Relaxed crystal structures

PbBi2Te2S2 (R-3m), relaxed in rev-vdW-DF2:
{"group": "R-3m", "cell": {"a": 4.262, "c": 40.367}, "sites": [["Bi", "6c", 0, 0, 0.4187], ["Pb", "3a", 0, 0, 0], ["Te", "6c", 0, 0, 0.13], ["S", "6c", 0, 0, 0.2913]]}

BaBi2Te4 (R-3m), relaxed in rev-vdW-DF2:
{"group": "R-3m", "cell": {"a": 4.557, "c": 43.421}, "sites": [["Bi", "6c", 0, 0, 0.4302], ["Ba", "3a", 0, 0, 0], ["Te", "6c", 0, 0, 0.1349], ["Te", "6c", 0, 0, 0.2826]]}

BaBi2Te2Se2 (R-3m), relaxed in rev-vdW-DF2:
{"group": "R-3m", "cell": {"a": 4.43, "c": 42.035}, "sites": [["Bi", "6c", 0, 0, 0.4243], ["Ba", "3a", 0, 0, 0], ["Te", "6c", 0, 0, 0.1319], ["Se", "6c", 0, 0, 0.2864]]}

CaBi2Te4 (R-3m), relaxed in rev-vdW-DF2:
{"group": "R-3m", "cell": {"a": 4.421, "c": 43.292}, "sites": [["Bi", "6c", 0, 0, 0.2426], ["Ca", "3a", 0, 0, 0], ["Te", "6c", 0, 0, 0.1303], ["Te", "6c", 0, 0, 0.3761]]}

CaBi2Te2Se2 (R-3m), relaxed in rev-vdW-DF2:
{"group": "R-3m", "cell": {"a": 4.279, "c": 41.751}, "sites": [["Bi", "6c", 0, 0, 0.2478], ["Ca", "3a", 0, 0, 0], ["Te", "6c", 0, 0, 0.1284], ["Se", "6c", 0, 0, 0.3727]]}

CaBi2Te2S2 (R-3m), relaxed in rev-vdW-DF2:
{"group": "R-3m", "cell": {"a": 4.195, "c": 40.878}, "sites": [["Bi", "6c", 0, 0, 0.2509], ["Ca", "3a", 0, 0, 0], ["Te", "6c", 0, 0, 0.1271], ["S", "6c", 0, 0, 0.3708]]}

CaS (Fm-3m), relaxed in rev-vdW-DF2:
{"group": "Fm-3m", "cell": {"a": 5.663}, "sites": [["Ca", "4a", 0, 0, 0], ["S", "4b", 0.5, 0.5, 0.5]]}

CaBi2Te2S2 (R-3m), relaxed in rev-vdW-DF2:
{"group": "R-3m", "cell": {"a": 4.205, "c": 40.252}, "sites": [["Bi", "6c", 0, 0, 0.4168], ["Ca", "3a", 0, 0, 0], ["Te", "6c", 0, 0, 0.1287], ["S", "6c", 0, 0, 0.2954]]}

SrBi2Te2S2 (R-3m), relaxed in r2SCAN+rVV10:
{"group": "R-3m", "cell": {"a": 4.267, "c": 41.06}, "sites": [["Bi", "6c", 0, 0, 0.4182], ["Sr", "3a", 0, 0, 0], ["Te", "6c", 0, 0, 0.1279], ["S", "6c", 0, 0, 0.2921]]}

CaBi2Te2S2 (R-3m), relaxed in rev-vdW-DF2:
{"group": "R-3m", "cell": {"a": 4.199, "c": 80.401}, "sites": [["S", "3a", 0, 0, 0], ["Ca", "6c", 0, 0, 0.3529], ["S", "6c", 0, 0, 0.2947], ["Bi", "6c", 0, 0, 0.0615], ["Te", "6c", 0, 0, 0.4175], ["Te", "6c", 0, 0, 0.2114], ["Bi", "6c", 0, 0, 0.1447], ["S", "3b", 0, 0, 0.5]]}

CaBi2Te2S2 (Pnma), relaxed in rev-vdW-DF2:
{"group": "Pnma", "cell": {"a": 12.331, "b": 4.219, "c": 15.399}, "sites": [["Bi", "4c", 0.0801, 0.25, 0.3969], ["Bi", "4c", 0.1094, 0.25, 0.915], ["Ca", "4c", 0.2945, 0.25, 0.6783], ["Te", "4c", 0.3135, 0.25, 0.0328], ["S", "4c", 0.2582, 0.25, 0.3015], ["S", "4c", 0.0452, 0.25, 0.0868], ["Te", "4c", 0.0229, 0.25, 0.7141]]}
